Relaxed point defects in BeHgTe2 (I-42d)

Each is one defect in a periodic cell, named by the atoms that it adds and removes. Nearby atoms may have rearranged, and its site needn't be the most stable one. Unless it was free, the lattice is the bulk crystal's, which may come from another functional.

One interstitial H atom (Be12HHg12Te24, charge +1), loosely relaxed in r2SCAN+rVV10:
49
Lattice="3.0632 -9.1897 -5.9028 3.0632 9.1897 -5.9028 9.1897 -3.0632 5.9028" pbc="T T T"
Be 6.125 -3.024 -8.902
Hg 9.658 -0.316 -8.437
Te 4.608 -4.228 -7.391
Te 4.591 1.891 -7.374
Te 7.62 -1.821 -7.35
Hg 6.265 -6.012 -5.992
Be 9.194 -3.045 -5.906
Hg 6.07 6.121 -5.901
Hg 12.285 0.014 -5.828
Hg 6.11 0.071 -5.849
Te 4.117 -7.434 -4.593
Te 7.986 -4.529 -4.395
Te 14.096 -4.547 -4.442
Te 4.269 -1.498 -4.424
Te 10.398 -1.506 -4.425
Te 7.977 1.577 -4.421
Te 4.263 4.602 -4.418
H 5.035 -8.484 -3.626
Be 9.217 -6.085 -2.98
Be 3.047 0.034 -2.965
Be 9.19 0.034 -2.965
Be 2.994 -6.016 -2.916
Hg 6.117 -2.995 -2.924
Hg 12.261 -3.021 -2.944
Hg 6.136 3.108 -2.93
Hg 12.219 3.113 -2.9
Te 10.694 -10.989 -1.522
Te 4.593 -4.871 -1.485
Te 10.729 -4.872 -1.489
Te 1.534 -1.173 -1.468
Te 7.683 -1.18 -1.474
Te 4.603 1.226 -1.489
Te 10.715 1.237 -1.474
Te 7.671 4.948 -1.477
Te 7.711 -7.26 -1.443
Be 6.097 -6.101 -0.007
Be 12.258 -6.08 -0.021
Hg 9.201 -3.04 0.016
Be 6.155 0.042 -0.021
Be 12.24 0.022 -0.008
Hg 9.193 3.085 0
Te 4.967 -1.576 1.392
Te 11.023 -7.568 1.48
Te 7.353 -4.593 1.459
Te 11.035 -1.497 1.473
Te 7.339 1.564 1.473
Be 6.142 -3.076 2.913
Hg 9.204 0.048 2.933
Be 9.116 -3.055 5.83

One interstitial H atom (Be12HHg12Te24, charge -1), loosely relaxed in r2SCAN+rVV10:
49
Lattice="3.0632 -9.1897 -5.9028 3.0632 9.1897 -5.9028 9.1897 -3.0632 5.9028" pbc="T T T"
Be 5.347 2.453 -9.495
Be 6.153 -3.024 -8.841
Te 4.636 -4.247 -7.358
Te 7.695 -1.813 -7.361
Te 4.653 1.862 -7.219
Be 3.095 -3.016 -5.914
Be 9.225 -3.021 -5.886
Hg 6.171 -6.083 -5.838
Hg 6.204 -0.017 -5.766
Be 3.086 3.089 -5.848
Te 4.328 -7.693 -4.478
Te 8.001 -4.522 -4.404
Te 14.14 -4.545 -4.387
Te 4.324 -1.549 -4.367
Te 10.424 -1.481 -4.411
Te 8.037 1.601 -4.386
Te 4.304 4.643 -4.392
H 13.69 -1.386 -4.308
Be 9.201 -6.079 -2.962
Hg 6.159 -9.144 -2.929
Hg 12.302 -2.955 -2.853
Be 3.097 0.002 -2.934
Be 9.221 0.037 -2.938
Hg 6.153 3.111 -2.917
Hg 6.128 -3.108 -2.744
Te 10.756 -11.03 -1.472
Te 7.651 -7.255 -1.495
Te 4.574 -5 -1.505
Te 10.738 -4.881 -1.481
Te 1.6 -1.252 -1.459
Te 4.626 1.242 -1.455
Te 7.708 -1.178 -1.443
Te 10.756 1.234 -1.441
Te 7.71 4.944 -1.441
Hg 9.181 -9.128 -0.065
Be 6.141 -6.027 0
Hg 3.192 -3.134 -0.022
Hg 9.241 -3.048 0.045
Be 0.07 -0.025 -0.029
Be 6.155 0.02 0.016
Hg 9.251 3.096 0.071
Te 11.02 -7.575 1.421
Te 7.37 -4.563 1.513
Te 4.934 -1.497 1.494
Te 11.069 -1.502 1.524
Te 7.36 1.558 1.501
Hg 9.217 -6.105 2.976
Be 6.157 -3.022 2.956
Hg 9.207 0.024 2.997
